Relaxed structures: P42/mnm MgF2(100) on P213 RuSi(100)

3 cells of MgF2(100) on 2 of RuSi(100), with [010] along [010]; the film is strained by +3.5% and +2.5% in the plane and −3.1% along its normal. The learned potential PET-MAD placed the film on the substrate, for up to three pairs of terminations. DFT then relaxed up to 6 Å on each side of the interface, with the rest of the substrate held and the rest of the film rigid, and the same atoms of each slab alone.

The strained slab of P42/mnm MgF2(100) alone (48 F and 24 Mg atoms), relaxed in r2SCAN+rVV10:
72
Lattice="4.7012 0 0 0 9.4023 0 0 0 30.72" pbc="T T F"
F 4.7 1.611 6.569
F 4.7 4.745 6.568
F 4.7 7.88 6.568
Mg 0.579 0.044 7.511
Mg 0.579 3.179 7.511
Mg 0.578 6.313 7.51
F 1.655 1.611 8.363
F 1.656 4.746 8.362
F 1.655 7.879 8.362
F 3.933 0.044 8.911
F 3.933 3.178 8.911
F 3.933 6.312 8.911
Mg 3.002 1.611 9.782
Mg 3.002 4.745 9.782
Mg 3.002 7.88 9.782
F 2.084 0.044 10.666
F 2.085 3.178 10.666
F 2.084 6.312 10.665
F 4.438 1.612 11.14
F 4.439 4.746 11.14
F 4.439 7.88 11.14
Mg 0.652 0.045 12.027
Mg 0.652 3.179 12.027
Mg 0.652 6.313 12.027
F 1.57 1.609 12.901
F 1.57 4.743 12.901
F 1.57 7.877 12.901
F 3.918 0.044 13.373
F 3.918 3.178 13.373
F 3.918 6.312 13.373
Mg 3.002 1.613 14.249
Mg 3.002 4.747 14.249
Mg 3.002 7.882 14.249
F 2.085 0.049 15.125
F 2.085 3.183 15.125
F 2.085 6.317 15.125
F 4.438 1.615 15.594
F 4.438 4.749 15.594
F 4.438 7.883 15.594
Mg 0.652 0.045 16.473
Mg 0.652 3.179 16.473
Mg 0.652 6.313 16.473
F 1.57 1.609 17.346
F 1.57 4.743 17.346
F 1.57 7.877 17.346
F 3.918 0.044 17.819
F 3.918 3.178 17.819
F 3.918 6.312 17.819
Mg 3.002 1.613 18.694
Mg 3.002 4.747 18.694
Mg 3.002 7.882 18.694
F 2.086 0.045 19.582
F 2.086 3.179 19.582
F 2.086 6.313 19.582
F 4.433 1.612 20.054
F 4.433 4.746 20.054
F 4.433 7.88 20.054
Mg 0.648 0.044 20.936
Mg 0.648 3.178 20.936
Mg 0.648 6.313 20.936
F 1.579 1.611 21.817
F 1.579 4.745 21.817
F 1.579 7.879 21.817
F 4.001 0.046 22.36
F 4.001 3.18 22.36
F 4.001 6.314 22.36
Mg 2.93 1.611 23.215
Mg 2.93 4.745 23.215
Mg 2.93 7.879 23.215
F 2.361 0.043 24.174
F 2.361 3.177 24.174
F 2.361 6.311 24.174
